Relaxed crystal structures

Ta5Ga3 (I4/mcm), relaxed in r2SCAN:
{"group": "I4/mcm", "cell": {"a": 6.708, "c": 11.825}, "sites": [["Ta", "4c", 0, 0, 0], ["Ta", "16l", 0.1626, 0.6626, 0.1551], ["Ga", "4a", 0, 0, 0.25], ["Ga", "8h", 0.3666, 0.8666, 0]]}
